Relaxed structures from a DFT study of interstitial H in amorphous InGaZnO4 (cooled at 3 K/ps)

They can include metastable forms and reference structures, such as a clean host or a free molecule. Learned potentials proposed many of the starting structures, and made any amorphous part.

A periodic cell (Ga24HIn24O96Zn24, charge +1), relaxed in HSE06:
169
Lattice="12.7568 0 0 0 12.7568 0 0 0 12.7568" pbc="T T T"
Zn 2.558 10.68 0.117
O 9.627 1.053 0.236
O 12.385 8.278 0.167
O 5.035 3.955 0.333
O 4.786 10.375 0.342
O 2.513 8.633 0.427
Ga 8.551 9.062 0.414
O 9.867 10.481 0.417
O 5.205 7.37 0.548
O 1.625 5.4 0.613
O 5.191 0.775 0.739
O 9.501 7.482 0.691
Ga 4.239 8.768 1.099
Zn 12.62 4.666 1.175
In 11.895 10.154 1.189
Ga 8.469 4.317 1.35
Zn 5.299 5.63 1.252
In 6.231 11.682 1.269
O 11.802 2.936 1.37
O 2.579 2.364 1.471
Zn 5.798 2.546 1.452
In 1.151 7.415 1.503
Zn 12.544 0.972 1.658
O 7.179 5.534 1.767
O 2.435 11.801 1.789
O 7.667 9.714 1.906
Zn 8.911 1.245 2.007
O 7.648 2.76 2.036
Zn 2.579 4.285 2.026
O 11.49 12.039 2.23
O 12.22 6.216 2.272
O 7.887 12.412 2.415
In 3.616 0.746 2.51
O 9.766 4.781 2.585
O 0.559 9.263 2.604
In 9.358 10.95 2.64
In 10.246 6.9 2.686
O 10.645 9.223 2.788
O 4.161 5.24 2.871
O 3.832 9.005 2.935
O 5.097 12.018 3.063
O 4.939 2.316 3.193
In 11.114 3.244 3.349
O 2.063 6.811 3.287
In 1.988 10.558 3.361
O 1.299 3.893 3.524
Ga 7.114 6.049 3.528
O 12.613 1.377 3.569
Zn 7.205 8.753 3.588
Ga 3.888 7.152 3.663
O 5.793 7.327 3.675
O 9.624 1.893 3.779
O 8.5 7.245 3.779
Ga 4.776 3.902 4.017
Zn 7.799 2.834 4.068
Ga 12.028 9.26 4.059
Zn 4.814 10.331 4.094
Zn 6.752 12.376 4.077
Ga 11.745 12.449 4.134
In 0.502 5.737 4.269
Ga 1.302 2.288 4.441
O 6.576 4.436 4.411
O 2.617 0.952 4.456
O 0.134 10.976 4.53
O 9.937 11.715 4.5
O 11.977 7.4 4.571
O 6.703 10.39 4.589
O 11.655 4.473 4.872
O 7.364 1.163 5.043
O 3.131 10.672 5.103
O 3.617 3.932 5.451
O 3.669 7.143 5.505
In 9.367 0.724 5.674
O 11.103 9.454 5.724
O 11.433 0.564 5.82
Zn 10.224 4.798 6.047
O 8.667 3.525 6.154
Ga 3.101 5.553 6.21
Ga 11.165 7.681 6.184
In 2.998 12.522 6.213
O 0.899 2.5 6.254
Zn 6.877 4.441 6.43
O 9.715 6.619 6.374
Zn 9.638 10.573 6.369
O 1.279 5.682 6.461
O 5.203 12.239 6.534
Zn 6.272 1.136 6.592
O 6.908 6.311 6.7
O 1.094 8.898 6.653
In 6.626 10.468 6.742
O 5.15 9.07 6.818
In 3.115 9.207 6.802
In 12.691 10.565 6.832
O 8.246 11.981 6.815
Zn 5.25 7.193 6.871
O 8.299 9.204 6.901
Ga 12.733 1.063 6.993
O 1.053 12.318 6.969
Zn 3.822 2.817 7.07
Ga 8.25 7.409 7.126
O 5.819 2.975 7.175
Zn 0.763 4.025 7.494
O 4.322 5.588 7.588
O 10.941 11.111 7.812
O 3.417 1.091 7.942
Ga 9.204 3.094 7.883
O 10.707 4.132 7.917
O 11.763 7.548 7.884
O 9.731 1.338 7.958
O 3.205 10.996 8.124
In 0.962 7.166 8.177
O 2.57 3.637 8.425
O 2.891 7.805 8.388
O 6.552 0.938 8.634
O 12.584 1.647 8.722
In 4.854 12.299 8.664
In 8.263 12.426 8.851
Ga 6.38 2.741 9.022
O 8.444 7.458 9.019
O 6.676 10.83 9.003
O 7.966 3.729 9.091
Ga 3.774 4.891 9.149
O 0.288 5.08 9.171
Zn 10.401 7.511 9.151
O 0.264 10.3 9.325
Ga 1.969 11.084 9.452
Ga 10.899 1.306 9.59
In 2.038 1.901 9.565
Ga 11.355 4.48 9.59
Ga 11.105 10.666 9.571
Zn 8.061 9.294 9.662
O 5.065 3.771 9.782
Zn 8.283 5.538 10.03
O 9.255 10.854 9.994
O 1.597 12.692 10.234
O 10.236 5.874 10.293
O 9.075 0.867 10.384
In 3.265 7.972 10.42
O 1.128 7.32 10.471
O 5.187 8.57 10.546
O 11.073 8.842 10.506
O 10.992 2.921 10.572
O 3.355 5.816 10.643
O 11.389 12.396 10.587
O 4.816 12.204 10.704
O 2.484 9.978 10.877
O 6.432 2.255 11.227
O 1.315 3.228 11.187
In 1.364 5.292 11.202
O 6.793 5.578 11.205
In 0.452 9.137 11.155
In 5.865 10.424 11.166
O 3.414 1.762 11.296
Ga 5.759 4.088 11.464
Ga 0.26 12.483 11.469
Zn 8.341 2.202 11.625
O 7.612 8.869 11.613
Ga 5.024 0.996 11.676
Zn 6.259 7.368 11.66
H 11.164 4.79 11.908
In 9.28 12.053 11.863
In 10.865 7.199 11.966
O 11.916 5.343 12.16
O 7.234 11.687 12.192
O 0.389 10.896 12.41
Ga 2.07 2.177 12.506
Zn 10.744 2.646 12.53
O 9.073 3.815 12.462
O 0.585 1.004 12.697

A periodic cell (Ga24HIn24O96Zn24, charge +1), relaxed in r2SCAN:
169
Lattice="12.7568 0 0 0 12.7568 0 0 0 12.7568" pbc="T T T"
Zn 2.558 10.687 0.086
O 9.578 1.106 0.237
O 12.39 8.27 0.155
O 4.788 10.379 0.341
O 4.877 3.939 0.378
O 2.514 8.638 0.387
Ga 8.575 9.008 0.434
O 9.864 10.469 0.428
O 5.192 7.367 0.518
O 1.662 5.393 0.606
O 5.148 0.755 0.746
O 9.528 7.426 0.67
Zn 12.556 4.726 0.899
Ga 4.233 8.764 1.086
Zn 5.247 5.635 1.235
In 11.895 10.157 1.182
O 11.835 2.976 1.325
Ga 8.41 4.348 1.304
In 6.235 11.668 1.285
Zn 5.75 2.537 1.423
O 2.516 2.359 1.47
In 1.159 7.407 1.478
Zn 12.585 0.982 1.647
O 2.395 11.812 1.74
O 7.123 5.539 1.762
O 7.63 2.742 1.917
O 7.671 9.69 1.913
Zn 8.941 1.233 2.044
Zn 2.555 4.285 2.021
O 12.21 6.166 2.177
O 11.488 12.072 2.208
O 7.873 12.436 2.427
In 3.58 0.752 2.484
O 9.761 4.766 2.481
O 0.56 9.258 2.591
In 10.273 6.896 2.693
In 9.33 10.94 2.661
O 10.645 9.232 2.794
O 4.158 5.248 2.888
O 3.809 9.01 2.914
O 5.05 12.041 3.051
O 4.951 2.306 3.189
In 11.143 3.294 3.31
O 2.062 6.829 3.276
In 1.987 10.575 3.342
O 12.598 1.415 3.549
Ga 7.098 6.067 3.535
O 1.334 3.894 3.552
Ga 3.892 7.157 3.654
O 5.798 7.363 3.691
Zn 7.269 8.782 3.706
O 9.601 1.967 3.764
O 8.51 7.232 3.76
Zn 7.747 2.83 3.959
Ga 4.783 3.897 4.013
Zn 4.799 10.325 4.046
Ga 12.047 9.269 4.055
Zn 6.681 12.45 4.073
Ga 11.751 12.47 4.122
In 0.523 5.733 4.258
O 2.591 0.939 4.445
O 6.607 4.411 4.391
Ga 1.301 2.295 4.459
O 11.959 7.384 4.516
O 6.663 10.472 4.504
O 0.145 11.005 4.517
O 9.943 11.756 4.495
O 11.658 4.484 4.883
O 7.349 1.219 5.022
O 3.139 10.668 5.09
O 3.651 3.912 5.465
O 3.672 7.156 5.499
In 9.365 0.805 5.677
O 11.161 9.454 5.733
O 11.438 0.594 5.813
Zn 10.319 4.785 6.172
Ga 3.125 5.549 6.207
Ga 11.214 7.669 6.183
In 3.011 12.52 6.205
O 0.895 2.514 6.277
O 8.752 3.513 6.274
O 9.762 6.602 6.345
O 8.275 9.194 6.306
Zn 9.657 10.601 6.275
Zn 6.963 4.444 6.418
O 1.297 5.685 6.424
O 6.962 6.325 6.525
O 5.228 12.273 6.495
Zn 6.3 1.166 6.609
O 1.1 8.871 6.616
In 6.653 10.49 6.663
Zn 5.313 7.195 6.805
O 5.189 9.072 6.795
In 3.139 9.171 6.756
O 8.258 12.014 6.793
Ga 8.273 7.492 6.942
In 12.705 10.556 6.868
Ga 12.735 1.07 7.002
O 1.059 12.328 6.99
Zn 3.902 2.826 7.088
O 5.913 3.006 7.22
Zn 0.753 4.049 7.493
O 4.404 5.589 7.546
O 10.901 11.112 7.814
O 3.451 1.104 7.94
O 11.756 7.552 7.914
O 9.773 1.335 7.972
Ga 9.303 3.133 7.994
O 10.792 4.195 8.112
O 3.225 10.99 8.078
In 0.979 7.177 8.17
O 2.604 3.666 8.388
O 2.943 7.776 8.355
In 4.883 12.271 8.642
O 6.561 0.925 8.659
O 12.576 1.625 8.754
O 8.444 7.793 8.77
In 8.282 12.425 8.841
O 6.685 10.84 8.955
Ga 6.44 2.722 9.082
Ga 3.815 4.923 9.107
O 0.379 5.148 9.116
Zn 10.296 7.571 9.111
O 8.095 3.561 9.33
O 0.291 10.295 9.258
Ga 1.993 11.092 9.417
Ga 10.922 1.154 9.534
In 2.079 1.915 9.54
Ga 11.091 10.586 9.557
Zn 8.005 9.36 9.698
O 5.072 3.751 9.754
Ga 11.47 4.734 9.812
O 9.248 10.865 10.013
O 1.621 12.697 10.214
O 10.072 5.967 10.29
O 9.094 0.868 10.407
O 1.213 7.359 10.447
In 3.302 7.99 10.401
H 9.899 3.039 10.474
O 5.235 8.57 10.508
O 11.098 8.846 10.491
O 10.863 2.909 10.56
O 11.402 12.343 10.59
Zn 8.409 5.058 10.693
O 3.451 5.801 10.652
O 4.765 12.168 10.694
O 2.512 10.008 10.858
O 1.294 3.22 11.132
In 0.461 9.137 11.135
In 1.429 5.316 11.186
In 5.866 10.428 11.184
O 3.415 1.795 11.299
O 6.355 2.234 11.284
O 6.705 5.513 11.342
Ga 5.57 4.068 11.492
Ga 0.29 12.473 11.452
Zn 6.273 7.356 11.634
O 7.603 8.879 11.639
Ga 4.976 0.942 11.683
Zn 8.166 1.974 11.817
O 12.06 5.269 11.755
In 9.311 12.022 11.866
In 10.944 7.069 11.966
O 7.222 11.771 12.174
O 8.944 3.833 12.337
O 0.401 10.891 12.396
Ga 2.04 2.203 12.487
Zn 10.668 2.765 12.612
O 0.557 1.021 12.664

A periodic cell (Ga24HIn24O96Zn24, charge +1), relaxed in HSE06:
169
Lattice="12.7568 0 0 0 12.7568 0 0 0 12.7568" pbc="T T T"
Zn 2.539 10.679 0.116
O 9.57 1.094 0.228
O 12.402 8.276 0.151
O 4.897 3.944 0.358
O 2.509 8.653 0.425
Ga 8.586 9.017 0.428
O 4.803 10.379 0.358
O 9.873 10.475 0.418
O 5.179 7.369 0.524
O 1.646 5.404 0.611
O 9.546 7.439 0.643
O 5.146 0.756 0.738
Zn 12.537 4.742 0.899
Ga 4.234 8.769 1.096
Zn 5.241 5.634 1.233
In 11.899 10.151 1.179
O 11.818 2.985 1.33
Ga 8.402 4.331 1.293
In 6.227 11.692 1.279
Zn 5.733 2.54 1.422
O 2.529 2.357 1.465
In 1.157 7.412 1.489
Zn 12.573 0.984 1.647
O 7.123 5.526 1.747
O 2.407 11.812 1.775
O 7.621 2.737 1.919
O 7.708 9.678 1.923
Zn 8.921 1.227 2.037
Zn 2.539 4.288 2.028
O 12.196 6.186 2.18
O 11.49 12.06 2.205
O 9.761 4.764 2.447
O 7.88 12.413 2.417
In 3.58 0.759 2.504
O 0.562 9.266 2.592
In 9.346 10.934 2.646
In 10.257 6.89 2.656
O 10.653 9.228 2.781
O 4.157 5.248 2.886
O 3.818 9.003 2.924
O 5.062 12.058 3.046
O 4.942 2.318 3.189
In 11.119 3.298 3.304
O 2.06 6.816 3.273
In 1.972 10.579 3.357
Ga 7.099 6.059 3.511
O 12.592 1.408 3.55
O 1.33 3.895 3.564
Ga 3.892 7.157 3.658
O 8.515 7.211 3.738
O 5.803 7.347 3.682
Zn 7.262 8.77 3.692
O 9.6 1.964 3.758
Zn 7.738 2.818 3.963
Ga 4.783 3.907 4.014
Ga 12.043 9.261 4.048
Zn 4.785 10.347 4.04
Zn 6.706 12.423 4.071
Ga 11.747 12.463 4.116
In 0.515 5.731 4.253
O 6.61 4.415 4.386
O 2.593 0.954 4.457
Ga 1.285 2.293 4.461
O 11.993 7.394 4.533
O 6.646 10.457 4.513
O 0.137 11 4.509
O 9.94 11.749 4.479
O 11.637 4.496 4.854
O 7.364 1.201 5.027
O 3.127 10.683 5.092
O 3.665 3.927 5.47
O 3.679 7.156 5.497
In 9.368 0.776 5.665
O 11.165 9.454 5.725
O 11.428 0.583 5.809
Zn 10.317 4.796 6.174
Ga 3.123 5.557 6.203
Ga 11.223 7.674 6.18
In 3.006 12.528 6.211
O 0.867 2.516 6.271
O 8.751 3.533 6.285
O 9.767 6.619 6.344
O 8.261 9.192 6.311
Zn 9.653 10.582 6.281
Zn 6.967 4.454 6.415
O 1.3 5.686 6.425
O 5.224 12.267 6.507
Zn 6.308 1.154 6.611
O 6.952 6.332 6.589
O 1.111 8.9 6.643
In 6.647 10.481 6.666
Zn 5.297 7.198 6.834
O 5.176 9.08 6.823
In 3.139 9.197 6.771
O 8.263 12.006 6.799
In 12.704 10.563 6.856
Ga 12.725 1.067 6.997
Ga 8.276 7.495 6.956
O 1.05 12.329 6.963
Zn 3.906 2.832 7.091
O 5.916 3.001 7.216
Zn 0.769 4.053 7.495
O 4.37 5.593 7.563
O 10.914 11.082 7.814
O 3.452 1.098 7.935
O 11.774 7.538 7.901
O 9.775 1.334 7.971
Ga 9.309 3.127 7.99
O 10.791 4.192 8.114
O 3.217 11.003 8.094
In 0.985 7.179 8.168
O 2.933 7.791 8.349
O 2.604 3.645 8.402
In 4.885 12.268 8.639
O 6.562 0.923 8.658
O 12.573 1.608 8.749
O 8.477 7.816 8.77
In 8.274 12.418 8.839
O 6.69 10.843 8.954
Ga 6.442 2.722 9.067
Ga 3.807 4.905 9.118
O 0.382 5.152 9.123
Zn 10.32 7.57 9.11
O 8.1 3.545 9.328
O 0.291 10.309 9.289
Ga 1.995 11.09 9.436
Ga 10.92 1.151 9.528
In 2.084 1.907 9.549
Ga 11.102 10.592 9.563
Zn 8.008 9.366 9.71
O 5.081 3.751 9.754
Ga 11.475 4.735 9.806
O 9.259 10.873 10.011
O 1.617 12.699 10.218
O 10.088 5.967 10.292
O 9.094 0.852 10.398
O 1.218 7.368 10.446
In 3.301 7.991 10.377
H 9.904 3.046 10.465
O 5.218 8.583 10.53
O 11.112 8.846 10.493
O 10.861 2.909 10.554
O 3.428 5.809 10.637
O 11.404 12.351 10.59
Zn 8.418 5.057 10.679
O 4.79 12.171 10.685
O 2.51 9.998 10.867
O 1.319 3.228 11.136
In 0.47 9.14 11.138
In 1.425 5.322 11.193
In 5.856 10.429 11.201
O 3.405 1.77 11.298
O 6.353 2.23 11.281
O 6.712 5.521 11.319
Ga 5.602 4.065 11.483
Ga 0.287 12.474 11.453
Zn 6.264 7.362 11.647
O 7.596 8.888 11.648
Ga 4.974 0.944 11.678
Zn 8.172 1.972 11.787
O 12.064 5.283 11.754
In 9.301 12.018 11.86
In 10.963 7.082 11.953
O 7.225 11.753 12.184
O 8.935 3.819 12.33
O 0.401 10.894 12.401
Ga 2.043 2.197 12.488
Zn 10.661 2.749 12.61
O 0.556 1.022 12.664

A periodic cell (Ga24HIn24O96Zn24, charge -1), relaxed in r2SCAN:
169
Lattice="12.7568 0 0 0 12.7568 0 0 0 12.7568" pbc="T T T"
Zn 2.504 10.638 0.045
O 12.318 8.156 0.099
O 4.854 10.347 0.31
O 10.159 0.907 0.429
O 4.999 3.927 0.362
O 2.52 8.598 0.377
Ga 8.583 9.046 0.442
O 9.866 10.472 0.415
O 5.202 7.349 0.506
O 1.709 5.366 0.617
O 5.249 0.772 0.721
Zn 12.675 4.566 0.925
O 9.506 7.522 0.883
Ga 4.246 8.763 1.055
In 11.858 10.039 1.138
Zn 5.318 5.622 1.238
O 11.628 3.03 1.323
In 6.293 11.643 1.264
Zn 12.039 0.963 1.426
O 2.618 2.374 1.445
Zn 5.914 2.536 1.4
In 1.124 7.365 1.434
Ga 8.55 4.569 1.477
O 2.497 11.758 1.681
Zn 8.994 1.329 1.919
O 7.772 2.886 1.938
O 7.138 5.63 1.882
O 7.662 9.785 1.903
Zn 2.62 4.275 2.014
O 12.126 6.129 2.075
O 11.477 11.924 2.253
In 3.641 0.753 2.425
O 7.927 12.523 2.37
O 0.565 9.231 2.567
In 9.397 11.026 2.634
O 10.644 9.245 2.849
O 9.649 4.861 2.948
O 4.187 5.257 2.879
In 10.272 6.965 2.89
O 3.823 9.017 2.89
O 5.103 12.05 3.027
O 5.03 2.319 3.141
O 2.043 6.807 3.245
In 1.998 10.578 3.291
O 12.559 1.394 3.446
In 11.159 3.32 3.363
O 1.294 3.873 3.472
Ga 3.879 7.171 3.622
Ga 7.111 6.132 3.658
Zn 7.248 8.853 3.655
O 9.638 1.961 3.773
O 5.777 7.405 3.76
O 8.467 7.358 3.876
Zn 7.861 2.913 3.985
Ga 4.837 3.893 3.989
Zn 4.821 10.35 4.047
Zn 6.746 12.497 4.026
Ga 12.077 9.301 4.06
Ga 11.79 12.479 4.107
Ga 1.269 2.241 4.348
In 0.536 5.708 4.261
O 2.607 0.92 4.367
O 6.62 4.44 4.441
O 11.956 7.371 4.493
O 6.696 10.521 4.511
O 0.189 11.007 4.51
O 9.964 11.776 4.519
O 7.379 1.266 4.997
O 11.733 4.447 4.978
O 3.144 10.67 5.054
O 3.655 3.91 5.406
O 3.64 7.162 5.462
In 9.404 0.841 5.684
O 11.197 9.451 5.739
O 11.482 0.633 5.79
O 0.973 2.492 6.198
Zn 10.333 4.777 6.216
Ga 3.133 5.54 6.162
Ga 11.248 7.671 6.199
In 3.032 12.526 6.161
O 9.785 6.613 6.294
Zn 9.683 10.626 6.251
O 8.739 3.525 6.36
O 1.31 5.661 6.403
O 8.315 9.226 6.434
Zn 6.965 4.456 6.456
O 5.223 12.282 6.463
Zn 6.328 1.16 6.568
O 7.007 6.348 6.556
O 1.104 8.84 6.557
Zn 5.341 7.215 6.674
O 5.182 9.09 6.696
In 3.132 9.166 6.74
In 6.671 10.499 6.667
O 8.261 12.056 6.76
In 12.74 10.546 6.89
O 1.095 12.328 6.949
Ga 0.031 1.081 6.972
Zn 3.853 2.817 7.032
Ga 8.338 7.497 7.007
O 5.866 3.004 7.178
Zn 0.745 4.006 7.472
O 4.421 5.619 7.479
O 10.917 11.19 7.756
O 3.463 1.103 7.93
O 11.777 7.547 7.924
O 9.826 1.366 7.999
Ga 9.312 3.148 8.096
O 10.776 4.232 8.126
O 3.249 10.975 8.075
In 0.987 7.125 8.168
O 2.942 7.775 8.346
O 2.622 3.681 8.354
O 6.583 0.921 8.59
In 4.906 12.26 8.619
O 12.673 1.706 8.698
O 8.537 7.748 8.832
In 8.326 12.427 8.803
O 6.694 10.835 8.92
Ga 6.328 2.715 9.024
Ga 3.794 4.994 9.046
O 0.392 5.103 9.102
O 0.337 10.315 9.152
Zn 10.414 7.585 9.271
O 8.034 3.494 9.414
Ga 2.01 11.088 9.414
In 2.09 1.915 9.536
Ga 11.099 10.711 9.51
Ga 10.998 1.32 9.591
O 5.073 3.878 9.696
Zn 8.154 9.35 9.726
Ga 11.504 4.595 9.882
O 9.244 10.928 10.01
O 1.631 12.686 10.219
O 9.127 0.803 10.391
O 10.212 5.977 10.36
O 1.211 7.351 10.418
In 3.279 8.019 10.405
O 11.085 9.057 10.402
O 5.233 8.548 10.507
O 11.458 12.411 10.522
O 10.905 2.919 10.566
O 3.455 5.834 10.622
O 4.793 12.124 10.671
Zn 8.552 5.133 10.857
O 2.468 9.991 10.861
O 6.236 2.202 11.071
Zn 8.187 2.243 11.123
O 1.372 3.197 11.136
In 0.331 9.082 11.067
In 5.93 10.402 11.15
In 1.466 5.297 11.166
O 3.409 1.718 11.311
Ga 5.598 4.056 11.441
O 6.777 5.483 11.362
Ga 0.299 12.467 11.467
Zn 6.283 7.331 11.615
O 7.63 8.846 11.639
Ga 4.987 0.901 11.663
O 12.207 5.13 11.778
In 9.356 12.11 11.912
O 7.275 11.741 12.16
In 10.853 6.583 12.393
O 0.351 10.835 12.361
Ga 2.037 2.138 12.502
H 8.543 2.793 12.509
Zn 10.435 2.883 12.478
O 0.578 0.968 12.725
O 9.531 4.805 12.7

A periodic cell (Ga24HIn24O96Zn24, charge -1), relaxed in HSE06:
169
Lattice="12.7568 0 0 0 12.7568 0 0 0 12.7568" pbc="T T T"
O 12.333 8.205 0.07
Zn 2.459 10.626 0.069
O 4.875 10.339 0.332
O 10.146 0.903 0.422
O 5.03 3.928 0.352
O 2.509 8.609 0.413
Ga 8.585 9.059 0.428
O 9.868 10.484 0.399
O 5.184 7.348 0.513
O 1.693 5.374 0.629
O 5.258 0.767 0.721
Zn 12.677 4.542 0.921
O 9.49 7.532 0.859
Ga 4.238 8.764 1.064
In 11.855 10.046 1.12
Zn 5.317 5.621 1.241
In 6.297 11.649 1.267
Zn 12.042 0.963 1.426
O 2.625 2.367 1.446
Zn 5.913 2.533 1.407
O 11.623 3.023 1.353
In 1.099 7.371 1.435
Ga 8.557 4.552 1.496
O 2.502 11.755 1.71
Zn 8.993 1.321 1.927
O 7.139 5.607 1.881
O 12.003 6.196 1.867
O 7.681 9.792 1.901
O 7.779 2.876 1.952
Zn 2.604 4.275 2.022
O 11.472 11.919 2.246
In 3.646 0.755 2.439
O 7.935 12.507 2.371
O 0.559 9.237 2.558
In 9.408 11.023 2.619
O 10.644 9.245 2.827
O 4.174 5.26 2.882
In 10.242 6.971 2.868
O 3.811 9.002 2.9
O 9.652 4.861 2.96
O 5.112 12.06 3.021
O 5.019 2.334 3.143
O 2.005 6.788 3.249
In 1.981 10.576 3.298
In 11.146 3.32 3.378
O 12.561 1.383 3.454
O 1.279 3.878 3.484
Ga 7.1 6.13 3.643
Ga 3.862 7.165 3.625
Zn 7.23 8.848 3.635
O 5.767 7.395 3.736
O 9.647 1.956 3.787
O 8.454 7.352 3.859
Zn 7.863 2.907 4.002
Ga 4.837 3.905 3.993
Ga 12.071 9.291 4.037
Zn 4.801 10.367 4.04
Zn 6.762 12.477 4.028
Ga 11.787 12.472 4.103
Ga 1.261 2.235 4.349
O 2.617 0.936 4.376
O 6.617 4.449 4.445
In 0.578 5.691 4.353
O 11.959 7.341 4.454
O 6.675 10.507 4.518
O 0.178 10.998 4.492
O 9.964 11.762 4.507
O 7.394 1.251 5.007
O 11.729 4.462 4.968
O 3.129 10.682 5.051
O 3.672 3.925 5.419
O 3.645 7.149 5.462
In 9.409 0.809 5.678
O 11.21 9.429 5.717
O 11.476 0.623 5.786
O 0.955 2.493 6.19
Zn 10.332 4.787 6.229
Ga 3.157 5.542 6.187
Ga 11.255 7.656 6.171
Zn 9.686 10.603 6.244
In 3.033 12.53 6.161
O 9.782 6.623 6.272
O 8.737 3.548 6.366
O 1.333 5.648 6.428
O 8.303 9.226 6.431
Zn 6.968 4.471 6.463
O 1.111 8.848 6.547
O 5.218 12.279 6.467
Zn 6.333 1.152 6.572
O 6.999 6.362 6.608
Zn 5.334 7.228 6.722
O 5.165 9.101 6.715
In 3.124 9.184 6.745
In 6.668 10.492 6.667
O 8.267 12.052 6.767
In 12.749 10.54 6.875
O 1.092 12.324 6.912
Ga 0.031 1.073 6.962
Zn 3.86 2.813 7.038
Ga 8.349 7.501 7.015
O 5.866 3.002 7.18
Zn 0.756 3.984 7.505
O 4.409 5.632 7.521
O 10.934 11.167 7.727
O 3.462 1.092 7.926
O 11.786 7.507 7.891
O 9.83 1.375 7.997
Ga 9.308 3.152 8.094
O 10.763 4.244 8.142
O 3.247 10.981 8.081
In 0.984 7.12 8.182
O 2.918 7.794 8.336
O 2.631 3.662 8.369
O 6.574 0.916 8.59
In 4.911 12.248 8.615
O 12.682 1.707 8.684
O 8.579 7.772 8.824
In 8.312 12.427 8.803
O 6.696 10.835 8.908
Ga 6.328 2.711 9.018
Ga 3.793 4.97 9.072
O 0.392 5.103 9.112
O 0.347 10.332 9.133
Zn 10.448 7.582 9.283
O 8.024 3.481 9.398
Ga 2.013 11.088 9.419
In 2.107 1.902 9.545
Ga 11.104 10.735 9.488
Ga 11.002 1.33 9.575
O 5.078 3.868 9.715
Zn 8.163 9.359 9.731
Ga 11.499 4.605 9.897
O 9.251 10.945 9.996
O 1.627 12.688 10.21
O 9.126 0.793 10.381
O 10.245 6.001 10.408
O 1.203 7.362 10.414
In 3.266 8.024 10.379
O 11.104 9.089 10.363
O 5.205 8.561 10.524
O 11.467 12.427 10.493
O 10.904 2.917 10.562
O 3.424 5.85 10.61
O 4.822 12.12 10.662
Zn 8.587 5.188 10.93
O 2.453 9.982 10.862
In 0.326 9.1 11.044
O 6.242 2.192 11.071
Zn 8.202 2.254 11.087
O 1.426 3.202 11.137
In 1.461 5.299 11.171
In 5.921 10.398 11.169
O 3.408 1.669 11.317
O 6.788 5.496 11.347
Ga 5.65 4.044 11.444
Ga 0.293 12.48 11.454
Zn 6.262 7.341 11.624
O 7.612 8.864 11.635
Ga 5.002 0.891 11.664
O 12.22 5.102 11.771
In 9.34 12.116 11.904
O 7.274 11.73 12.169
O 0.347 10.855 12.352
Ga 2.053 2.125 12.503
H 8.527 2.815 12.491
Zn 10.442 2.875 12.481
In 10.917 6.56 12.491
O 0.575 0.978 12.713
O 9.547 4.796 12.731
